Relaxed surfaces of In5SnSb3Te (P1)

Miller indices refer to the conventional cell with roughly a = 6.7 Å, b = 8.2 Å, c = 8.2 Å, alpha = 80.2°, beta = 65.9°, gamma = 65.8°. A slab's termination, or an adsorbate's site, needn't be the most stable one. Unless it was free, the lattice is the bulk crystal's, which may come from another functional.

A (103) slab (40 In, 24 Sb, 8 Sn and 8 Te atoms), relaxed in r2SCAN+rVV10 with the first 30 atoms held:
80
Lattice="16.0671 0 0 1.375 16.6485 0 0 0 24.8513" pbc="T T F"
Sb 4.059 6.807 10.655
Sb 12.093 6.807 10.655
In 5.48 1.525 10.762
In 13.513 1.525 10.762
Te 2.729 2.421 11.171
Te 10.762 2.421 11.171
In 5.344 13.746 11.231
In 13.378 13.746 11.231
Sb 2.717 14.695 11.699
Sb 10.75 14.695 11.699
In 4.084 9.398 11.809
In 12.118 9.398 11.809
Sb 1.411 10.222 12.262
Sb 9.445 10.222 12.262
In 2.703 5.074 12.426
In 10.737 5.074 12.426
Sn 8.092 5.816 12.785
Sn 16.125 5.816 12.785
In 1.37 0.558 12.998
In 9.404 0.558 12.998
Sb 6.731 1.437 13.283
Sb 14.765 1.437 13.283
In 1.493 12.802 13.39
In 9.527 12.802 13.39
Te 6.776 13.699 13.799
Te 14.809 13.699 13.799
In 8.016 8.375 13.859
In 16.05 8.375 13.859
Sb 5.389 9.324 14.327
Sb 13.422 9.324 14.327
Sn 2.322 16.524 6.994
Sb 9.082 12.207 7.676
Sb 17.008 12.259 7.718
Sn 12.027 16.241 7.663
In 4.716 16.017 8.232
In 11.426 10.943 8.338
In 3.303 11.023 8.363
Te 7.857 7.76 8.533
Te 15.885 7.765 8.514
In 10.637 8.178 8.65
In 2.595 8.219 8.669
Sb 6.603 3.232 8.79
Sb 14.485 3.381 8.828
In 9.02 1.665 8.912
In 9.895 14.633 8.948
In 0.81 1.926 8.959
In 1.254 14.759 9.097
Sb 14.464 15.689 9.496
In 8.076 10.439 9.702
In 16.124 10.418 9.719
Sb 7.008 15.529 9.713
Sn 5.433 11.198 10.151
Sn 13.495 11.192 10.181
In 6.777 5.675 10.307
In 14.793 5.753 10.338
In 6.907 3.958 14.595
In 14.96 3.957 14.613
Sb 4.08 4.759 14.928
Sb 12.095 4.772 14.965
In 12.853 11.975 14.998
In 4.933 11.96 15.235
In 7.004 16.381 15.18
In 15.091 16.368 15.208
Sn 2.963 0.408 15.317
Sn 11.046 0.442 15.283
In 3.531 7.473 15.406
In 11.608 7.496 15.436
In 2.212 2.951 16.11
In 10.215 2.954 16.116
Sb 2.357 12.609 16.161
Sb 10.44 12.802 16.156
Te 1.237 8.506 16.407
In 2.448 15.421 16.449
Te 9.169 8.328 16.526
In 7.977 11.086 16.513
In 10.44 15.639 16.501
Sb 7.671 3.119 17.264
Sb 15.735 3.083 17.259
Sb 15.067 0.278 17.633
Sb 6.92 0.342 17.659

A (-111) slab (40 In, 24 Sb, 8 Sn and 8 Te atoms), relaxed in r2SCAN+rVV10 with the first 28 atoms held:
80
Lattice="12.2515 0 0 -3.5388 18.7645 0 0 0 26.6067" pbc="T T F"
In 1.613 8.263 11.354
In 5.969 17.645 11.354
Sb 8.692 1.588 11.523
Sb 0.796 10.971 11.523
In 1.67 0.197 11.965
In 6.026 9.579 11.965
Te 0.762 2.971 12.11
Te 5.118 12.353 12.11
In 6.036 1.746 12.496
In -1.859 11.128 12.496
Sn 5.182 4.369 12.75
Sn 9.538 13.751 12.75
In 10.321 3.085 13.285
Sb 9.484 5.79 13.321
In 2.426 12.467 13.285
Sb 1.588 15.173 13.321
In 2.617 4.504 13.8
In 6.974 13.887 13.8
Sb 1.636 7.151 13.964
Sb 5.993 16.533 13.964
In 6.865 5.823 14.412
In -1.03 15.206 14.412
Sb 6.049 8.531 14.58
Sb -1.846 17.914 14.58
In -0.973 7.14 15.022
In 3.384 16.523 15.022
Te 6.015 0.532 15.168
Te 10.371 9.914 15.168
Sb 6.959 1.63 6.942
Sb 11.228 2.93 7.547
Sb 3.385 12.314 7.487
In 4.729 18.117 7.864
Sb 7.82 13.666 8.041
Sb 3.417 4.233 8.092
In 10.981 0.232 8.177
In 4.818 10.13 8.437
In 4.745 1.837 8.601
In 7.515 11 8.699
In 8.698 2.842 8.901
Te 7.658 5.527 8.901
Te -0.198 14.891 8.946
In 0.902 3.929 9.319
In 1.287 12.524 9.271
In 5.241 13.665 9.265
Sn 4.182 16.173 9.749
In 5.045 5.341 10.136
In 9.385 14.72 10.148
Sn -0.156 6.42 10.222
Sb 4.232 8.129 10.293
Sb 8.646 17.526 10.29
In 9.371 6.868 10.672
In 1.595 16.289 10.716
Sb 4.269 0.218 10.875
Sb 8.658 9.601 10.862
In 7.762 18.099 15.544
In 3.425 8.765 15.563
Sn 2.023 11.193 15.841
Sn 10.385 1.941 15.869
Sb 2.422 3.344 16.426
Sb 6.962 12.605 16.371
In 3.381 0.512 16.539
In 7.747 9.775 16.464
In 4.19 12.653 16.744
In 7.827 1.833 17.009
In -0.318 3.948 17.032
Sb 7.091 4.58 16.988
Sb -0.898 14.096 17.081
In 4.4 5.123 17.341
In 8.629 14.606 17.402
Sb 3.236 15.214 17.55
In -0.374 10.983 17.711
Sb -0.834 6.578 17.817
In 8.588 6.723 18.094
In 0.599 16.245 18.178
Te 4.121 7.738 18.254
Te 7.667 17.09 18.325
In 4.816 17.276 18.507
Sn 6.836 8.76 19.039
Sn 4.15 0.059 19.32
Sb 7.026 0.73 19.488

A (-111) slab (20 In, 12 Sb, 4 Sn and 4 Te atoms), relaxed in r2SCAN+rVV10 with the first 16 atoms held:
40
Lattice="10.3443 0 0 -5.1595 11.1121 0 0 0 26.0349" pbc="T T F"
In -0.003 5.798 10.742
Sb 8.354 3.793 10.906
In -2.988 9.095 11.354
Sb 5.243 7.214 11.523
In 9.462 1.432 11.965
Te 2.169 10.552 12.11
In 6.219 4.739 12.496
Sn 4.199 2.86 12.75
Sb 1.099 6.163 13.321
In 3.2 8.062 13.285
In 5.156 0.477 13.8
Sb -1.99 9.585 13.964
In 2.171 3.774 14.412
Sb 0.059 1.894 14.58
In -0.882 7.223 15.022
Te 7.329 5.232 15.168
Sb 5.95 5.66 7.006
Sb 2.918 8.964 7.588
In -2.859 7.769 7.978
Sb 5.032 1.345 8.138
In 5.494 9.819 8.169
In 6.638 3.546 8.654
In 4.02 6.664 8.895
Te 2.005 4.647 9.053
In 1.132 10.243 9.329
Sn -0.807 8.256 9.774
In 3.285 2.299 10.157
Sb 1.109 0.429 10.296
In -3.998 10.676 15.642
Sn 4.171 8.924 15.837
In 4.996 6.348 16.277
Sb 6.28 0.788 16.451
In 8.526 2.711 16.548
Sb 3.14 4.465 17.098
In 1.7 9.165 17.097
In 3.88 1.828 17.384
Sb -0.474 7.604 17.839
In 0.541 4.98 18.13
Te 1.633 0.518 18.37
Sn -0.48 2.521 19.134

A (001) slab (20 In, 12 Sb, 4 Sn and 4 Te atoms), relaxed in r2SCAN+rVV10 with the first 18 atoms held:
40
Lattice="6.5491 0 0 0.0064 14.6689 0 0 0 28.9739" pbc="T T F"
In 6.46 1.461 11.379
In 3.188 8.795 11.379
Sb 1.526 6.66 12.216
Sb 4.803 13.995 12.216
In 3.257 4.546 12.904
In 6.535 11.881 12.904
Te 1.564 2.29 13.665
Te 4.841 9.624 13.665
In 3.27 0.04 14.487
In 6.548 7.374 14.487
Sb 4.851 5.205 15.129
Sb 1.58 12.54 15.129
In 6.43 3.014 15.958
In 3.159 10.348 15.958
Sn 4.886 0.807 16.607
Sn 1.615 8.141 16.607
In 3.2 5.97 17.304
In 6.478 13.304 17.304
Sb 4.528 12.398 7.485
Sb 2.408 6.147 7.789
In 6.427 14.265 8.11
In 5.824 10.215 8.775
In 3.022 3.649 8.894
Sn 4.573 7.645 9.189
Sn 1.874 1.054 9.357
In 0.262 6.026 9.804
In 3.227 13.223 9.938
Sb 1.448 10.992 10.601
Sb 5.104 3.844 10.77
Sb 1.707 3.654 18.002
Sb 4.892 11.073 18.037
In 6.413 8.776 18.696
In 3.203 1.287 18.82
Sb 4.699 6.713 19.633
In 2.651 11.727 19.625
In 6.074 4.284 19.677
Sb 1.238 14.101 19.761
In 1.947 6.512 20.883
Te 4.793 2.237 20.961
Te 1.419 9.556 20.961

A (110) slab (15 In, 9 Sb, 3 Sn and 3 Te atoms), relaxed in r2SCAN+rVV10 with the first 14 atoms held:
30
Lattice="8.0175 0 0 1.3168 7.9223 0 0 0 30.0987" pbc="T T F"
Sb 9.295 7.867 11.624
In 1.166 2.493 11.862
Te 3.93 1.949 12.703
In 5.371 4.497 12.985
Sn 7.969 4.022 13.835
In 1.23 6.474 14.091
Sb 3.921 6.029 14.868
In 3.934 0.558 15.274
Sb 6.618 0.16 16.024
In 8.014 2.609 16.217
Sb 2.637 2.204 17.158
In 3.843 4.752 17.395
Te 6.607 4.208 18.237
In 8.049 6.756 18.518
Te 2.186 7.776 7.348
Sn 5.594 1.244 7.748
In 2.784 1.732 8.153
In 6.391 3.641 9.008
Sb 1.225 3.809 9.352
In 2.553 6.282 9.666
In 5.394 0.38 10.489
Sb 5.24 5.815 10.474
Sn 2.643 6.315 19.402
In 2.447 0.947 19.671
Sb 5.27 0.631 20.219
In 6.896 2.953 20.887
In 2.9 4.459 21.427
In 6.064 6.525 21.943
Sb 1.365 2.205 21.975
Sb 5.29 4.161 22.982

A (10-2) slab (20 In, 12 Sb, 4 Sn and 4 Te atoms), relaxed in r2SCAN+rVV10 with the first 15 atoms held:
40
Lattice="8.0335 0 0 -1.3318 16.6369 0 0 0 24.6235" pbc="T T F"
Sb 4.014 11.779 10.301
In 2.79 14.276 10.758
Sb 0.036 9.598 10.859
In 6.641 11.992 11.337
Sn 4.045 7.344 11.387
In 2.709 9.746 11.787
Sb 0.012 5.053 11.911
In 6.689 7.515 12.194
Te 4.043 2.782 12.429
In 2.685 5.367 12.78
Sb -0.016 0.512 12.931
In 6.794 3.009 13.388
Sb 2.708 14.967 13.489
In 2.612 0.725 13.967
Sn 6.717 12.713 14.017
Te 5.478 8.378 7.207
Sb 1.513 6.104 7.425
Sb 5.44 3.983 7.936
In 3.067 9.871 8.118
In 0.036 8.247 8.382
In 4.07 6.308 8.759
Sb 3.985 16.057 8.95
In -0.049 4.393 9.093
Sn 1.397 1.952 9.501
In 4.276 1.985 9.517
Te 0.052 13.945 9.817
In 6.511 16.343 10.136
In 1.425 12.663 14.449
In 5.412 15.17 14.572
Sb 2.481 10.086 14.686
In 5.208 10.542 14.832
Te 6.69 8.08 15.157
Sb 2.338 6.003 15.607
In 5.091 5.816 15.785
Sb 6.627 3.539 16.206
In 1.512 3.459 16.444
Sn 2.266 0.809 16.826
In 5.275 1.038 16.903
In 1.197 8.537 17.043
Sb 6.226 16.031 17.208

A (212) slab (20 In, 12 Sb, 4 Sn and 4 Te atoms), relaxed in r2SCAN+rVV10 with the first 16 atoms held:
40
Lattice="8.0151 0 0 -0.0384 14.6689 0 0 0 25.6968" pbc="T T F"
Sb 1.311 8.009 10.675
In 5.388 11.666 10.702
In 6.626 1.379 11.291
Te 2.606 12.383 11.303
Sb 3.964 2.136 11.911
In 7.889 5.869 11.85
Sn 5.287 6.538 12.548
In 1.226 10.121 12.537
Sb 6.612 10.932 13.149
In 2.654 14.632 13.197
Sb 8.009 0.669 13.664
In 4.07 4.327 13.691
Te 1.288 5.043 14.292
In 5.271 8.709 14.281
In 6.534 13.199 14.84
Sb 2.608 9.466 14.901
Sb 2.463 10.686 7.312
Sb 2.433 0.784 7.399
In 5.122 0.444 7.914
In 5.925 3.236 8.217
Te 3.749 5.088 8.244
In 0.092 9.576 8.565
Sb 4.93 9.635 8.745
In 1.512 13.079 8.681
In 2.544 2.725 9.49
Sn 6.865 13.755 9.561
Sb 7.974 3.649 10.143
In 4.044 7.26 10.14
In 0.143 2.734 15.635
Sn 3.956 14.016 15.614
Sb 5.498 3.674 16.066
In 1.338 7.211 16.341
In 2.38 11.846 16.362
Sb 6.581 8.116 16.766
In 3.566 1.819 16.858
In 4.684 6.096 17.33
Te 7.814 12.482 17.33
In 5.365 10.693 17.511
Sb 1.404 2.943 18.163
Sn 2.205 5.742 18.67

A (012) slab (20 In, 12 Sb, 4 Sn and 4 Te atoms), relaxed in r2SCAN+rVV10 with the first 15 atoms held:
40
Lattice="6.5491 0 0 3.278 16.3725 0 0 0 27.0458" pbc="T T F"
Te 4.842 15.508 11.351
In 3.257 1.495 11.679
Sb 1.526 3.693 12.008
In 3.188 5.977 12.214
Sb 8.165 8.284 12.669
In 3.2 10.613 12.974
Sn 8.164 12.867 13.32
In 3.159 15.132 13.726
Sb 4.851 1.09 13.963
In 6.548 3.317 14.359
Te 4.841 5.697 14.629
In 6.535 8.056 14.956
Sb 4.803 10.255 15.286
In 6.466 12.538 15.492
Sb 4.894 14.845 15.947
Sb 1.136 4.252 7.142
Te 8.079 8.927 8.024
In 2.055 1.714 8.064
In 2.775 6.237 8.308
Sb 8.108 13.695 8.338
In 2.887 11.279 8.949
In 3.362 15.931 8.86
Sb 4.695 1.663 9.278
In 6.356 3.991 9.673
Sn 4.92 6.331 10.066
In 6.461 8.627 10.408
Sb 5.013 11.036 10.733
In 6.81 13.334 10.91
In 3.237 0.825 16.342
Sn 1.633 3.101 16.614
In 3.21 5.35 17.127
Sb 1.693 7.737 17.21
In 3.39 9.998 17.74
In 9.246 14.819 17.735
Te 7.885 12.154 17.984
In 6.054 2.907 18.387
Sb 4.53 0.522 18.888
In 5.998 7.627 18.954
Sb 4.722 5.158 19.504
Sn 5.504 10.38 19.691

A (120) slab (15 In, 9 Sb, 3 Sn and 3 Te atoms), relaxed in r2SCAN+rVV10 with the first 15 atoms held:
30
Lattice="8.0175 0 0 3.994 11.5881 0 0 0 25.7003" pbc="T T F"
In 5.336 4.489 10.953
In 9.183 6.935 10.964
In 5.371 9.232 10.994
In 9.247 11.497 11.022
In 1.257 2.236 11.103
Sb 11.939 11.477 11.917
Sb 3.941 2.245 11.952
Sb 7.978 4.583 11.972
Te 3.93 6.858 11.964
Sn 7.969 9.22 11.968
In 8.014 9.116 14.736
In 11.861 11.562 14.747
In 4.055 2.271 14.777
In 7.931 4.537 14.805
In 3.934 6.864 14.886
In 6.342 6.561 7.995
In 10.39 9.337 8.036
Sb 5.512 0.405 8.119
Sn 5.649 3.841 8.09
In 2.928 4.481 8.061
Sb 9.237 6.775 8.07
Sb 5.21 9.185 8.081
In 6.766 11.552 8.089
Te 1.061 2.236 8.184
Sn 6.649 2.255 15.732
Te 6.6 11.494 15.684
Sb 2.59 4.549 15.805
Sb 6.651 6.884 15.816
Sb 10.628 9.179 15.864
In 9.288 6.841 17.407

A (1-20) slab (20 In, 12 Sb, 4 Sn and 4 Te atoms), relaxed in r2SCAN+rVV10 with the first 15 atoms held:
40
Lattice="8.0175 0 0 1.3028 16.6396 0 0 0 24.7166" pbc="T T F"
Sn 3.917 15.765 10.366
In 0.017 0.007 10.781
Te 2.555 11.387 10.854
In 7.809 12.264 11.339
Sb 1.263 6.961 11.415
In 6.639 7.927 11.754
Sb 7.921 2.586 11.933
In 5.236 3.362 12.278
Sb 7.887 14.873 12.439
In 5.196 15.679 12.83
Sn 6.595 10.401 13
In 3.997 11.281 13.415
Te 5.233 6.022 13.488
Sb 3.94 1.596 14.05
In 2.469 6.899 13.973
Sb 1.048 8.194 7.098
Sn 0.42 5.275 7.253
Te 6.851 0.296 8.253
In 6.987 9.602 8.303
In 5.926 5.266 8.545
Sb 7.005 12.405 8.572
In 4.43 0.959 9.298
Sb 5.075 7.88 9.389
In 2.374 8.698 9.532
In 4.551 13.154 9.642
Sb 3.875 3.689 9.81
In 1.009 4.471 10
In 1.266 2.814 14.429
Sb 3.891 13.849 14.582
Sb 2.292 9.602 14.908
In 1.195 14.636 14.967
In 7.271 6.33 15.61
In 7.616 10.563 15.617
In 5.46 0.36 15.993
Sn 1.724 5.081 16.115
Te 0.204 0.638 16.172
In 5.996 14.288 16.378
In 4.43 9.023 16.463
Sb 8.262 12.893 17.079
Sb 6.817 8.476 17.515
